Relaxed structures from a DFT study of the gas-phase abstraction Ir(EtCp)(cod) + OH → Ir(cyclo[C(CH2CH2)CHCHCHCH])(cod) + H2O; cod: 1,5-cyclooctadiene

They can include metastable forms and fragments. Learned potentials proposed many of the starting structures.

The reactants' complex (15 C, 22 H, 1 Ir and 1 O atoms, doublet), relaxed in ωB97X-D3(BJ):
39
pbc="F F F"
Ir -0.212 -0.015 0.157
C 3.292 -2.005 1.618
H 3.991 -2.85 1.521
H 3.3 -1.44 0.674
H 3.664 -1.358 2.431
C 1.878 -2.506 1.896
H 1.861 -3.1 2.83
H 1.556 -3.17 1.081
C 0.857 -1.418 2.024
C 1.089 -0.008 2.1
H 2.065 0.473 2.143
C -0.167 0.653 2.347
H -0.306 1.711 2.566
C -1.186 -0.319 2.247
H -2.254 -0.143 2.364
C -0.557 -1.576 1.948
H -1.077 -2.525 1.812
C -0.17 2.025 -0.391
H 0.273 2.616 0.418
C 0.753 1.271 -1.184
H 1.814 1.347 -0.92
C 0.499 0.896 -2.632
H 1.286 0.184 -2.923
H 0.622 1.777 -3.288
C -0.882 0.246 -2.83
H -0.832 -0.488 -3.648
H -1.627 0.991 -3.148
C -1.369 -0.455 -1.563
H -1.476 -1.541 -1.641
C -2.184 0.185 -0.583
H -2.856 -0.475 -0.023
C -2.646 1.629 -0.649
H -3.078 1.882 0.333
H -3.462 1.74 -1.387
C -1.481 2.581 -0.944
H -1.379 2.762 -2.025
H -1.678 3.566 -0.494
O 1.115 -1.54 -0.646
H 0.964 -1.602 -1.593
